Relaxed structures: amorphous SiO2/HfO2 with an oxide layer of 75% Sr and 25% Be

Each slab has the added oxide between SiO2 below and HfO2 above. Learned potentials melted, quenched and relaxed it. DFT then relaxed only its middle, for up to 12 steps.

A slab (Be2Hf24O104Si24Sr6), relaxed in r2SCAN:
160
Lattice="10.5 0 0 0 10.5 0 0 0 29" pbc="T T F"
O 7.487 4.775 5.312
O 4.785 4.361 5.421
O 6.222 2.207 5.584
O 9.976 4.324 5.745
O 2.153 3.563 5.781
O 9.567 6.902 5.777
Si 6.265 3.812 5.87
O 1.538 8.068 5.997
O 0.274 1.742 6.071
Si 8.825 5.439 6.075
O 6.051 10.086 6.144
O 8.296 1.01 6.238
O 9.984 9.557 6.166
Si 0.625 3.317 6.315
Si 3.409 4.463 6.304
O 2.889 5.972 6.326
O 4.306 8.141 6.401
Si 10.488 8.053 6.515
Si 6.728 1.001 6.568
Si 9.77 0.587 6.659
Si 2.859 7.511 6.766
Si 5.507 8.925 7.147
O 6.395 3.799 7.491
O 8.242 5.737 7.561
O 6.797 7.999 7.585
O 3.838 4.085 7.838
O 0.604 3.731 7.87
O 6.477 1.127 8.196
O 0.049 7.833 8.167
O 9.853 0.628 8.265
O 2.609 7.785 8.349
Si 7.15 6.618 8.378
Si 5.287 4.387 8.5
O 4.895 9.647 8.466
O 5.663 5.964 8.566
Si 1.261 8.095 9.205
Si 0.901 3.42 9.464
Si 6.238 1.871 9.643
Si 10.182 10.41 9.646
O 1.13 9.658 9.697
O 5.519 3.368 9.753
O 1.758 2.166 9.869
O 7.708 6.956 9.858
O 9.114 9.219 9.871
O 9.871 3.359 10.113
O 1.618 4.775 10.065
Si 5.13 9.752 10.052
O 5.146 0.876 10.392
O 7.641 1.954 10.407
O 6.586 9.232 10.45
O 0.995 7.243 10.563
Si 7.956 8.419 10.633
O 3.978 8.944 10.804
O 9.965 0.842 10.951
Si 9.122 2.261 11.02
Si 1.746 5.901 11.193
O 3.3 6.374 11.346
Sr 3.066 1.713 11.851
Si 3.757 7.828 12.024
O 8.328 8.071 12.12
Sr 6.8 6.088 12.19
O 9.069 2.644 12.562
O 1.093 5.421 12.593
Sr 0.047 9.016 12.581
O 5.107 7.605 12.831
O 2.465 8.383 12.803
O 6.845 4.015 13.03
O 9.139 5.16 13.498
O 4.042 10.45 13.46
O 1.502 0.228 13.594
Si 8.283 3.693 13.561
Be 2.71 9.626 13.785
Si 0.123 5.685 13.933
O 4.182 2.512 13.965
O 0.235 7.286 14.193
Si 4.239 1.073 14.639
O 0.979 2.627 14.636
Si 1.358 1.092 14.965
O 8.436 3.18 15.066
Sr 5.087 8.488 15.13
O 3.558 6.369 15.338
O 2.757 9.045 15.272
O 0.685 5.121 15.361
Hf 1.926 7.323 15.515
O 5.197 0.404 15.728
O 2.871 1.144 15.712
Sr 3.137 3.994 15.768
O 0.135 0.614 15.912
Hf 10.07 2.857 16.185
O 1.144 2.424 17.449
Sr 7.29 5.432 17.427
O 1.518 7.385 17.431
O 8.916 1.718 17.585
O 9.443 4.223 17.579
O 9.223 6.896 17.627
Hf 3.972 0.341 17.665
O 5.524 9.385 17.703
O 4.99 4.517 17.781
O 5.654 1.603 17.878
O 8.967 9.697 17.876
O 2.042 10.034 17.885
O 2.211 4.817 18.005
Hf 0.189 0.426 18.096
Hf 0.317 5.778 18.157
Hf 7.277 0.406 18.254
Be 3.719 5.331 18.587
O 3.492 1.882 18.915
O 3.813 6.957 18.975
O 7.08 7.141 19.077
Hf 1.912 3.121 19.243
Hf 5.426 3.135 19.221
Hf 8.946 8.137 19.2
Hf 2.003 8.389 19.215
Hf 8.992 2.999 19.323
Hf 5.415 8.162 19.35
O 0.183 1.776 19.619
O 7.239 4.245 19.576
O 7.397 1.737 19.668
O 0.313 7.076 19.652
O 0.269 9.559 19.687
O 3.776 9.575 19.675
O 0.19 4.382 19.752
O 7.189 9.575 19.772
O 3.728 4.294 19.852
O 1.979 3.179 21.399
O 5.482 3.176 21.397
O 8.976 3.178 21.396
O 1.984 8.429 21.403
O 5.477 8.427 21.396
O 8.978 8.427 21.399
O 1.979 0.456 21.595
O 5.477 0.455 21.596
O 8.979 0.454 21.593
O 1.98 5.707 21.593
O 5.479 5.704 21.591
O 8.98 5.706 21.593
Hf 0.228 4.594 21.881
Hf 3.729 4.592 21.879
Hf 7.228 4.592 21.88
Hf 0.229 9.844 21.884
Hf 3.728 9.842 21.885
Hf 7.227 9.842 21.881
Hf 1.979 1.929 22.983
Hf 5.478 1.93 22.984
Hf 8.978 1.93 22.981
Hf 1.981 7.178 22.985
Hf 5.479 7.179 22.981
Hf 8.979 7.179 22.984
O 0.228 0.784 23.408
O 3.727 0.783 23.41
O 7.229 0.784 23.406
O 0.226 3.226 23.355
O 3.73 3.224 23.355
O 7.229 3.226 23.357
O 0.23 6.033 23.408
O 3.73 6.031 23.406
O 7.229 6.033 23.405
O 0.228 8.475 23.359
O 3.732 8.474 23.361
O 7.226 8.475 23.356

A slab (Be2Hf24O104Si24Sr6), relaxed in r2SCAN:
160
Lattice="10.5 0 0 0 10.5 0 0 0 29" pbc="T T F"
O 8.751 1.072 5.344
O 0.899 1.515 5.46
O 9.747 3.645 5.551
O 7.981 8.925 5.621
O 6.188 0.344 5.821
O 9.071 6.394 5.827
O 3.649 1.097 5.875
Si 9.928 2.061 5.931
Si 7.746 10.481 6.061
O 7.373 4.471 6.2
Si 8.949 4.845 6.333
Si 2.13 1.106 6.459
Si 8.864 7.868 6.503
O 10.311 8.581 6.582
Si 5.07 1.144 6.674
O 5.533 2.681 6.84
O 1.906 10.106 7.035
Si 6.373 3.944 7.35
O 9.815 1.931 7.56
O 2.064 2.247 7.592
O 8.029 0.079 7.666
O 5.334 5.141 7.691
Si 0.784 9.171 7.719
O 9.45 4.824 7.89
O 8.181 7.773 7.988
O 4.922 0.519 8.174
O 1.421 7.861 8.404
Si 9.256 0.728 8.499
O 7.304 3.575 8.644
O 10.433 10.126 8.731
O 3.167 4.187 8.841
Si 4.35 5.271 8.96
O 3.718 6.763 9.039
Si 2.384 2.801 9.055
Si 8.501 4.531 9.183
Si 7.9 7.464 9.53
Si 4.835 0.953 9.727
Si 2.323 7.369 9.725
O 7.883 5.88 9.755
O 9.095 1.415 9.928
O 3.458 1.882 9.892
O 1.098 2.767 10.018
O 6.505 7.93 10.237
O 6.122 1.713 10.325
O 5.131 4.934 10.314
O 9.338 3.928 10.412
O 9.097 8.149 10.361
O 4.638 10.118 10.52
Si 10.082 2.531 10.577
O 1.539 6.334 10.748
O 2.664 8.612 10.68
Si 3.681 9.453 11.645
Si 6.215 7.751 11.833
Si 6.405 2.032 11.94
Si 5.454 4.753 11.895
O 6.656 3.654 11.986
Si 9.21 8.32 11.965
O 10.33 1.985 12.071
Sr 2.676 2.448 12.237
O 9.662 9.838 12.237
O 4.882 8.493 12.336
O 7.776 1.247 12.423
O 6.112 6.203 12.364
Si 1.144 6.304 12.396
O 10.158 7.141 12.539
O 2.925 0 12.562
O 7.653 8.182 12.596
Si 9.327 0.843 12.777
O 5.115 1.642 12.763
O 4.167 4.393 12.759
O 1.083 4.81 13.03
O 2.206 7.163 13.25
O 9.687 0.939 14.298
Sr 7.423 6.357 14.645
Be 2.386 7.787 14.623
Sr 4.053 0.814 14.733
Sr 3.078 4.974 14.846
O 3.404 8.903 14.909
Sr 10.176 3.276 15
O 7.905 4.197 14.983
Sr 7.998 10.238 15.554
Be 7.345 2.982 15.653
O 2.319 2.607 15.84
O 5.927 2.278 15.867
O 2.087 6.923 15.86
O 5.361 7.148 15.906
O 5.617 9.813 15.901
Si 4.574 8.609 15.953
O 8.518 7.908 16.144
O 8.499 2.136 16.316
O 3.897 8.402 17.496
O 3.695 0.594 17.581
O 0.203 3.205 17.603
Hf 5.606 1.686 17.686
Hf 2.058 2.044 17.73
O 0.298 5.878 17.68
O 0.402 8.443 17.675
O 7.379 0.43 17.816
O 0.342 0.71 17.818
O 3.737 5.781 17.783
O 7.324 6.047 17.81
Hf 1.988 7.149 17.823
Hf 9.23 7.217 17.78
Hf 5.462 6.854 17.978
Hf 9.096 1.942 18.148
O 4.142 3.014 18.204
O 6.924 2.999 18.479
Hf 0.298 4.534 19.218
O 5.784 8.446 19.155
O 8.911 8.62 19.182
Hf 0.393 9.783 19.226
Hf 3.759 9.851 19.195
Hf 3.621 4.517 19.349
Hf 7.483 4.666 19.349
O 1.963 3.345 19.365
O 2.177 8.593 19.378
Hf 7.303 9.787 19.395
O 9.123 3.419 19.569
O 2.124 0.59 19.722
O 5.506 0.558 19.718
O 5.54 5.559 19.701
O 2.015 5.874 19.713
O 9.124 5.925 19.734
O 9.086 0.585 19.804
O 0.326 4.692 21.421
O 3.818 4.684 21.418
O 7.32 4.686 21.416
O 0.319 9.941 21.416
O 3.82 9.936 21.414
O 7.324 9.935 21.414
O 0.322 1.969 21.607
O 3.821 1.962 21.61
O 7.323 1.962 21.61
O 0.323 7.218 21.61
O 3.821 7.211 21.612
O 7.323 7.212 21.611
Hf 5.571 0.849 21.898
Hf 9.073 0.85 21.899
Hf 2.069 0.851 21.896
Hf 2.071 6.099 21.905
Hf 5.571 6.098 21.901
Hf 9.073 6.101 21.9
Hf 0.323 3.435 23.002
Hf 3.821 3.434 23.001
Hf 7.322 3.433 22.999
Hf 0.323 8.687 23
Hf 3.822 8.685 22.998
Hf 7.324 8.685 22.999
O 2.07 2.285 23.425
O 5.572 2.285 23.424
O 9.074 2.286 23.427
O 2.072 4.728 23.381
O 5.57 4.727 23.374
O 9.069 4.727 23.371
O 2.072 7.539 23.428
O 5.572 7.536 23.425
O 9.073 7.536 23.427
O 2.07 9.98 23.369
O 5.571 9.977 23.37
O 9.07 9.978 23.374

A slab (Be2Hf24O104Si24Sr6), relaxed in r2SCAN:
160
Lattice="10.5 0 0 0 10.5 0 0 0 29" pbc="T T F"
O 8.5 3.417 5.024
O 6.526 1.433 5.543
Si 7.221 2.867 5.944
O 3.839 0.305 6.112
O 5.876 3.805 6.157
Si 9.366 3.855 6.414
Si 5.399 0.698 6.509
O 0.466 3.497 6.634
O 9.153 5.465 6.566
O 6.089 9.77 6.777
O 1.533 9.385 6.963
Si 2.679 0.043 7.26
O 8.234 2.994 7.296
O 3.312 3.668 7.257
O 7.688 7.738 7.354
O 1.906 1.447 7.492
Si 4.943 3.433 7.467
Si 1.785 3.06 7.559
O 5.182 1.82 7.699
Si 8.811 6.591 7.687
O 10.291 7.312 7.879
Si 6.584 8.789 7.944
Si 1.046 8.331 8.142
O 5.672 4.279 8.647
O 2.461 7.602 8.586
O 5.242 8.067 8.567
O 3.459 9.999 8.606
O 8.081 5.749 8.884
O 7.314 9.8 8.993
O 1.367 3.552 9.055
Si 3.756 8.474 9.138
O 0.505 9.265 9.356
Si 6.598 5.241 9.601
O 8.87 0.855 10.198
O 5.551 6.306 10.329
Si 7.949 10.023 10.467
Si 0.905 3.477 10.581
O 9.778 3.321 10.669
O 4.015 8.418 10.739
O 7.085 4.47 10.936
O 5.077 2.573 11.023
Si 0.284 8.989 10.951
O 9.134 8.972 11.111
O 1.22 4.91 11.227
Si 9.034 2.028 11.286
O 1.556 2.163 11.265
O 0.873 7.53 11.424
Si 4.67 7.054 11.491
O 6.781 10.079 11.527
Sr 4.309 0.442 11.618
Si 6.302 3.238 11.713
O 1.103 10.134 11.761
O 7.599 2.268 11.925
O 3.292 6.319 11.939
Si 1.669 6.202 12.084
Si 1.016 1.137 12.484
O 9.901 1.463 12.547
O 5.633 7.37 12.734
Sr 8.904 6.011 13.215
O 5.993 3.704 13.273
O 1.13 6.078 13.578
Sr 7.959 10.312 13.646
O 1.907 1.408 13.733
O 3.623 9.703 13.702
O 5.393 1.183 13.96
O 10.261 9.795 14.286
Si 5.86 7.623 14.389
Si 6.121 2.587 14.458
O 7.721 2.184 14.552
O 9.687 4.173 14.599
O 7.453 7.294 14.645
O 5.976 9.262 14.632
Si 4.714 10.306 14.684
Sr 1.817 8.443 14.79
Be 0.381 5.385 15.108
O 4.712 6.953 15.234
O 10.014 6.75 15.344
Si 8.971 2.942 15.369
O 10.031 1.708 15.627
Si 10.101 0.035 15.71
Sr 2.279 2.32 15.93
O 5.548 3.082 15.861
O 4.312 0.16 16.181
O 1.332 4.87 16.204
O 8.626 9.969 16.239
Hf 8.671 7.524 16.497
O 0.977 10.178 16.504
O 8.109 3.431 16.648
Be 6.628 2.791 17.063
Sr 4.824 5.358 17.069
O 7.269 6.366 17.294
O 6.534 1.298 17.825
O 9.817 6.167 17.983
O 2.84 1.16 18.095
O 2.861 3.864 18.078
O 9.479 8.646 18.083
Hf 1.092 4.885 18.21
O 3.008 9.059 18.204
O 6.391 9.136 18.157
Hf 4.663 10.417 18.214
O 9.958 0.778 18.35
O 10.009 3.626 18.267
O 6.379 3.855 18.253
Hf 8.238 4.847 18.393
Hf 8.115 10.378 18.445
Hf 1.311 10.391 18.57
O 4.706 6.713 19.177
O 1.444 6.592 19.302
O 4.711 1.25 19.717
Hf 2.98 2.607 19.681
Hf 9.887 7.537 19.663
Hf 3.076 7.755 19.72
Hf 6.41 7.754 19.683
Hf 9.943 2.3 19.784
Hf 6.326 2.503 19.757
O 8.064 6.501 19.818
O 8.074 1.296 19.912
O 1.252 1.318 20.023
O 1.076 9.005 20.095
O 8.161 9.079 20.143
O 8.197 3.806 20.164
O 1.207 3.857 20.154
O 4.721 9.087 20.177
O 4.653 3.721 20.26
O 2.921 2.653 21.823
O 6.417 2.657 21.826
O 9.923 2.66 21.821
O 2.922 7.905 21.814
O 6.422 7.908 21.818
O 9.922 7.91 21.822
O 2.922 5.179 22.01
O 6.423 5.183 22.013
O 9.921 5.187 22.019
O 2.923 10.431 22.016
O 6.424 10.436 22.011
O 9.923 10.436 22.008
Hf 1.169 4.068 22.305
Hf 4.672 4.064 22.304
Hf 8.173 4.071 22.306
Hf 1.172 9.319 22.3
Hf 4.674 9.318 22.3
Hf 8.173 9.319 22.301
Hf 2.923 1.402 23.407
Hf 6.423 1.401 23.406
Hf 9.924 1.403 23.403
Hf 2.923 6.652 23.398
Hf 6.423 6.655 23.401
Hf 9.923 6.657 23.407
O 1.171 0.253 23.829
O 4.675 0.255 23.828
O 8.174 0.254 23.829
O 1.169 2.696 23.779
O 4.668 2.697 23.783
O 8.174 2.695 23.777
O 1.175 5.506 23.83
O 4.672 5.506 23.824
O 8.17 5.507 23.835
O 1.175 7.947 23.773
O 4.672 7.947 23.772
O 8.172 7.949 23.774

A slab (Be2Hf24O104Si24Sr6), relaxed in r2SCAN:
160
Lattice="10.5 0 0 0 10.5 0 0 0 29" pbc="T T F"
O 8.848 3.365 5.446
O 1.021 2.878 5.466
O 9.662 0.844 5.597
O 3.728 3.622 5.632
O 8.934 8.699 5.594
O 1.872 5.429 5.653
O 8.555 5.945 5.676
O 5.6 1.878 5.934
O 6.349 4.383 5.928
Si 10.038 2.383 5.986
Si 2.183 3.877 6.062
Si 7.954 4.515 6.192
O 3.03 7.819 6.28
Si 8.817 10.15 6.328
Si 5.149 3.364 6.38
Si 9.135 7.288 6.395
O 4.617 9.996 6.449
O 7.244 10.468 6.445
Si 1.817 6.752 6.608
O 0.26 7.228 6.573
Si 5.798 0.552 6.825
Si 4.233 8.568 7.115
O 5.679 7.827 7.31
O 10.024 2.492 7.614
O 2.139 3.711 7.683
O 8.171 4.303 7.808
O 8.223 7.359 7.754
O 9.385 9.998 7.83
O 4.959 3.397 8.008
O 2.187 6.271 8.12
O 5.723 0.973 8.407
Si 6.803 7.678 8.479
Si 9.48 3.697 8.556
O 3.749 8.803 8.629
O 1.15 9.013 8.627
O 0.044 4.913 8.659
Si 1.66 4.864 8.715
Si 10.202 9.527 9.111
Si 5.007 2.28 9.163
O 6.393 6.387 9.423
O 3.535 1.855 9.613
Si 2.461 8.879 9.563
O 9.613 8.195 9.84
O 6.813 8.677 9.805
O 9.08 3.091 9.95
O 10.177 0.177 10.259
O 2.12 4.902 10.266
Sr 7.555 0.543 10.518
O 5.883 2.643 10.469
O 2.336 7.611 10.523
O 2.549 10.114 10.579
Si 6.613 7.247 10.8
Si 2.827 1.187 10.913
O 1.397 1.935 11.06
Si 1.891 6.212 11.201
Be 8.758 3.104 11.437
Si 9.525 7.568 11.358
O 8.038 6.884 11.461
O 0.315 6.485 11.577
Si 0.151 1.037 11.66
O 5.338 7.317 11.766
Si 6.067 3.51 11.934
O 5.06 4.778 11.905
O 7.597 3.869 12
O 9.283 1.78 12.075
O 3.727 1.172 12.218
O 6.3 0.168 12.373
O 9.656 8.716 12.415
O 2.916 6.194 12.461
Si 4.588 6.135 12.695
O 0.751 0.33 12.962
Si 5.146 0.973 13.129
O 5.572 2.589 13.174
Sr 1.508 8.584 13.167
O 4.938 6.313 14.21
Sr 8.957 10.108 14.363
O 4.63 0.411 14.516
Sr 2.286 1.184 14.977
O 0.14 8.509 15.059
Sr 5.037 4.125 15.664
Sr 4.944 8.683 15.729
O 2.431 9.451 15.839
O 7.204 10.144 15.924
O 7.056 2.577 15.982
O 2.928 3.041 16.012
O 2.128 6.819 15.962
Si 1.345 8.222 16.069
Be 6.729 1.107 16.243
O 1.198 1.149 17.577
O 6.403 4.799 17.649
O 6.338 8.032 17.668
O 1.022 8.349 17.66
O 6.336 1.049 17.757
O 3.697 1.062 17.835
O 8.866 1.137 17.773
O 1.229 4.642 17.771
O 8.896 4.704 17.822
O 3.773 4.799 17.777
O 8.848 8.107 17.821
Hf 2.424 2.929 17.934
Hf 7.636 2.979 17.939
O 3.638 8.215 17.867
Hf 2.391 6.313 18.026
Hf 7.597 9.841 18.058
Hf 7.625 6.403 18.228
Hf 2.403 10.002 18.175
Hf 10.263 1.197 19.24
Hf 5.035 1.161 19.335
Hf 10.318 4.621 19.283
Hf 5.053 4.676 19.334
Hf 10.224 8.2 19.333
O 6.19 2.938 19.398
O 0.9 6.486 19.424
Hf 5.016 8.128 19.354
O 0.911 2.868 19.469
O 6.167 9.842 19.524
O 0.916 9.948 19.552
O 3.674 2.944 19.696
O 8.903 2.911 19.716
O 6.206 6.408 19.654
O 8.881 9.894 19.733
O 3.641 6.41 19.764
O 8.904 6.427 19.797
O 3.649 9.921 19.812
O 4.792 1.171 21.448
O 10.039 1.168 21.428
O 4.79 4.669 21.447
O 10.04 4.663 21.432
O 4.793 8.165 21.446
O 10.04 8.168 21.43
O 2.264 1.167 21.635
O 7.511 1.164 21.632
O 2.266 4.663 21.638
O 7.511 4.665 21.625
O 2.267 8.168 21.637
O 7.512 8.164 21.622
Hf 3.382 2.915 21.933
Hf 8.629 2.915 21.91
Hf 3.383 6.416 21.93
Hf 8.63 6.415 21.91
Hf 3.381 9.918 21.93
Hf 8.628 9.914 21.909
Hf 0.788 1.164 23.018
Hf 6.047 1.163 23.029
Hf 0.792 4.662 23.02
Hf 6.048 4.664 23.027
Hf 0.791 8.165 23.018
Hf 6.049 8.162 23.025
O 4.753 2.919 23.407
O 7.196 2.916 23.443
O 9.997 2.914 23.385
O 1.938 6.415 23.447
O 4.752 6.416 23.406
O 7.196 6.415 23.441
O 9.998 6.416 23.384
O 4.752 9.918 23.401
O 7.195 9.909 23.443
O 9.996 9.92 23.384
O 1.939 2.912 23.454
O 1.937 9.915 23.451

A slab (Be2Hf24O104Si24Sr6), relaxed in r2SCAN:
160
Lattice="10.5 0 0 0 10.5 0 0 0 29" pbc="T T F"
O 0.058 4.29 5.246
O 0.013 8.662 5.238
O 8.322 10.027 5.317
O 9.067 2.102 5.355
O 1.52 6.485 5.489
O 8.272 7.332 5.512
O 6.614 1.457 5.636
O 2.605 4.09 5.611
O 2.578 8.879 5.578
O 8.034 4.657 5.708
Si 9.26 3.594 5.915
Si 9.034 8.709 5.888
Si 8.101 0.973 5.991
Si 1.323 4.971 5.986
Si 1.286 8.006 5.967
O 4.821 10.1 6.002
O 4.25 2.17 6.095
O 4.728 7.453 6.132
O 4.949 4.838 6.434
Si 3.943 8.838 6.428
Si 5.319 1.043 6.491
Si 3.852 3.66 6.524
Si 8.076 6.075 6.516
Si 5.199 6.271 7.138
O 6.773 6.34 7.399
O 9.481 3.463 7.532
O 9.126 8.83 7.512
O 8.233 0.871 7.614
O 1.112 4.947 7.614
O 9.29 6.03 7.597
O 1.049 8.034 7.579
O 3.565 8.89 8.007
O 5.707 0.946 8.082
O 3.523 3.583 8.084
Si 10.117 4.784 8.236
Si 10.39 8.672 8.515
O 4.507 6.543 8.586
Si 7.152 0.854 8.833
O 1.491 1.993 8.861
O 0.348 10.158 8.953
Si 2.565 3.112 9.347
Si 3.744 7.836 9.277
Si 0.691 0.95 9.818
O 7.341 2.226 9.764
O 9.796 4.762 9.788
O 7.366 10.123 9.827
Sr 5.478 4.217 9.851
O 2.063 4.494 9.921
O 10.131 7.828 9.855
O 2.498 7.141 10.018
O 9.842 1.674 10.33
O 4.694 8.6 10.315
O 3.494 2.425 10.517
O 7.218 5.481 10.666
Si 2.603 5.71 10.928
Si 8.48 2.182 11.001
Si 8.715 5.092 10.978
O 1.652 0.608 11.082
O 4.154 5.462 11.253
Si 9.916 7.866 11.483
Si 7.62 10.008 11.453
O 4.225 0.284 11.694
Si 2.992 1.344 11.728
O 8.642 3.602 11.737
O 8.869 9.07 11.722
O 9.372 6.319 11.839
Si 4.735 9.257 11.816
O 7.936 1.026 12
O 1.574 5.619 12.093
O 6.335 9.379 12.142
O 0.571 7.945 12.562
Be 0.486 6.305 12.851
O 4.12 8.355 12.944
Sr 5.754 6.335 12.965
O 2.712 1.864 13.194
O 0.06 5.749 14.2
O 7.259 7.555 14.525
Sr 2.337 8.327 14.574
O 5.327 4.696 14.695
O 2.762 5.805 14.721
Sr 4.64 2.294 14.943
Sr 0.917 1.856 15.028
Si 1.264 5.524 15.263
O 5.883 0.168 15.445
Hf 6.212 8.732 15.618
O 4.56 7.659 15.779
O 1.118 4.05 15.878
O 1.177 10.203 16.008
Hf 4.384 5.713 16.053
Sr 8.857 6.456 16.055
O 1.026 6.769 16.292
O 2.794 2.077 16.719
Be 0.549 9.131 16.954
O 5.619 2.37 17.052
O 9.73 8.444 17.163
O 7.094 9.125 17.324
O 8.423 4.545 17.488
Hf 6.219 0.548 17.553
O 5.508 5.123 17.611
O 2.957 5.375 17.587
Hf 2.319 0.367 17.793
O 0.487 2.05 17.915
Hf 1.739 3.592 17.85
O 1.793 8.818 17.946
O 4.275 10.216 17.887
O 7.86 1.669 18.003
Hf 6.823 3.605 18.126
O 0.39 5.038 18.363
Hf 1.394 6.878 18.385
O 7.938 6.833 18.627
Hf 8.813 8.57 18.942
O 9.93 10.275 19.046
O 4.802 7.205 19.076
Hf 9.467 1.582 19.199
Hf 4.217 5.264 19.336
Hf 9.119 5.416 19.351
Hf 4.719 9.036 19.544
O 10.346 7.305 19.605
O 6.318 10.34 19.552
O 2.21 0.611 19.674
O 5.501 3.67 19.687
O 2.549 3.782 19.717
O 8.006 3.771 19.948
O 2.457 6.486 20.055
O 8.328 1.251 20.854
O 0.307 1.876 20.922
O 3.397 9.298 21.007
O 0.096 4.996 21.093
O 8.384 6.108 21.188
O 8.556 8.938 21.243
O 4.967 5.322 21.304
O 5.872 8.696 21.385
Hf 1.475 3.491 21.549
Hf 1.761 0.145 21.585
Hf 6.459 3.803 21.57
Hf 6.901 0.042 21.652
O 5.764 1.881 21.725
Hf 1.367 6.752 21.807
O 0.909 8.721 21.921
O 2.788 2.041 22.076
Hf 7.039 7.225 22.332
Hf 9.459 1.727 22.495
O 8.092 3.222 22.617
O 2.403 4.947 22.555
Hf 9.247 5.035 22.712
Hf 4.247 8.861 22.788
O 6.969 5.298 23.019
O 2.95 7.275 23.014
Hf 9.632 9.005 22.954
O 0.279 0.277 23.105
O 0.055 3.415 23.138
Hf 4.257 5.535 23.119
O 8.281 0.183 23.161
Hf 4.374 1.632 23.158
O 10.331 6.694 23.198
O 3.052 10.424 23.318
O 5.565 10.442 23.278
O 4.705 3.582 23.633
O 5.336 7.248 23.552
O 8.098 7.983 23.725

A slab (Be2Hf24O104Si24Sr6), relaxed in r2SCAN:
160
Lattice="10.5 0 0 0 10.5 0 0 0 28" pbc="T T F"
O 4.976 3.59 5.15
O 7.311 4.863 5.201
O 5.118 6.359 5.21
O 6.064 8.851 5.262
O 5.819 0.955 5.351
O 8.28 0.032 5.482
O 0.345 1.408 5.528
O 8.697 2.614 5.456
O 3.318 1.573 5.628
Si 5.746 4.946 5.666
Si 4.845 2.131 5.902
Si 5.002 7.804 5.939
O 3.46 8.271 5.865
Si 6.719 10.214 5.887
Si 9.296 1.217 6.032
Si 8.514 4.124 6.013
O 9.864 5.05 5.959
Si 1.825 1.175 6.206
O 1.703 10.051 6.211
O 1.164 7.209 6.417
Si 2.095 8.552 6.692
Si 0.31 5.913 6.991
O 5.679 4.941 7.299
O 5.481 2.404 7.412
O 1.847 2.175 7.494
O 7.958 3.794 7.51
O 5.318 7.782 7.539
O 6.62 9.999 7.524
O 9.252 0.925 7.661
O 1.253 4.799 7.723
Si 6.4 3.652 7.983
O 9.771 6.56 8.016
O 2.117 8.838 8.29
Si 1.799 3.466 8.472
Si 5.643 9.071 8.473
O 8.858 8.914 8.69
O 4.357 10.012 8.791
Si 8.952 0.029 8.963
Si 9.554 7.516 9.294
Si 2.877 9.752 9.395
O 6.461 3.73 9.55
O 3.029 3.873 9.467
O 0.729 2.823 9.602
O 2.28 0.695 9.813
O 7.685 0.674 9.796
O 10.252 0.258 9.881
O 6.162 8.513 9.882
O 0.439 7.684 10.135
O 8.543 6.661 10.216
Si 0.867 1.357 10.294
O 2.607 6.149 10.654
O 2.793 8.809 10.679
Si 3.095 4.603 10.975
Si 1.838 7.54 10.978
Si 6.219 3.938 11.095
Si 7.245 0.921 11.334
O 4.723 4.479 11.361
Si 6.011 8.627 11.506
O 6.572 2.415 11.68
O 7.124 5.102 11.8
Si 8.134 6.469 11.772
O 6.203 10.265 11.809
O 0.681 1.417 11.909
O 7.326 7.862 12.124
O 8.553 0.858 12.286
O 2.388 4.095 12.298
O 4.797 8.012 12.29
O 1.519 7.637 12.561
Si 10.095 0.73 12.914
O 9.195 6.35 12.897
O 10.275 9.609 13.118
Sr 0.654 5.423 13.716
Sr 5.347 5.881 13.742
Si 1.127 8.793 13.718
O 2.226 9.899 13.97
O 9.979 1.465 14.307
Sr 7.371 2.361 14.262
Sr 4.526 9.364 14.345
Sr 3.211 2.559 14.64
Sr 8.216 8.857 14.607
O 9.059 3.959 14.814
O 5.499 3.813 14.886
O 0.681 7.769 14.899
O 6.318 0.318 14.96
O 6.15 7.618 15.002
Be 10.158 2.829 15.121
O 1.085 3.587 15.107
Be 8.748 5.08 15.751
O 7.438 5.539 16.477
O 7.282 2.275 16.716
O 9.936 5.668 16.652
O 1.996 5.77 16.748
O 2.094 2.078 16.834
O 4.724 2.115 16.761
O 10.059 2.252 16.783
O 4.823 5.765 16.81
O 4.781 9.207 16.804
O 7.332 9.184 16.834
O 2.026 9.289 16.833
O 9.991 9.324 16.785
Hf 5.982 3.937 16.929
Hf 6.161 0.469 16.99
Hf 6.078 7.483 17.015
Hf 0.891 7.556 17.031
Hf 0.957 3.98 17.12
Hf 0.883 0.456 17.264
Hf 8.662 2.278 18.306
Hf 3.461 5.757 18.316
Hf 8.698 9.212 18.337
Hf 3.502 2.158 18.368
Hf 8.693 5.686 18.355
Hf 3.472 9.221 18.358
O 7.624 0.508 18.491
O 2.393 3.963 18.524
O 7.554 4.008 18.506
O 7.579 7.363 18.465
O 2.33 7.484 18.53
O 2.308 0.443 18.711
O 4.873 3.927 18.712
O 10.129 7.458 18.699
O 4.872 0.457 18.763
O 10.115 0.493 18.808
O 10.124 4.001 18.758
O 4.845 7.485 18.776
O 3.732 5.713 20.447
O 8.979 5.718 20.447
O 3.729 9.229 20.444
O 8.978 9.228 20.443
O 3.729 2.22 20.452
O 8.98 2.216 20.451
O 6.255 2.215 20.641
O 1.002 5.715 20.644
O 6.253 5.711 20.648
O 1.002 9.22 20.64
O 6.252 9.215 20.644
O 1.005 2.218 20.65
Hf 5.136 0.466 20.933
Hf 10.386 0.468 20.935
Hf 5.137 3.962 20.938
Hf 10.388 3.965 20.939
Hf 5.142 7.463 20.934
Hf 10.389 7.468 20.931
Hf 2.473 2.217 22.038
Hf 7.72 2.213 22.033
Hf 2.474 5.715 22.029
Hf 7.725 5.712 22.032
Hf 2.473 9.22 22.028
Hf 7.725 9.217 22.029
O 3.763 0.468 22.406
O 9.011 0.465 22.408
O 3.764 3.967 22.41
O 9.012 3.967 22.407
O 3.766 7.469 22.399
O 9.017 7.469 22.4
O 1.321 0.465 22.462
O 6.569 0.466 22.459
O 1.324 3.969 22.464
O 6.572 3.961 22.463
O 1.327 7.468 22.453
O 6.577 7.463 22.459
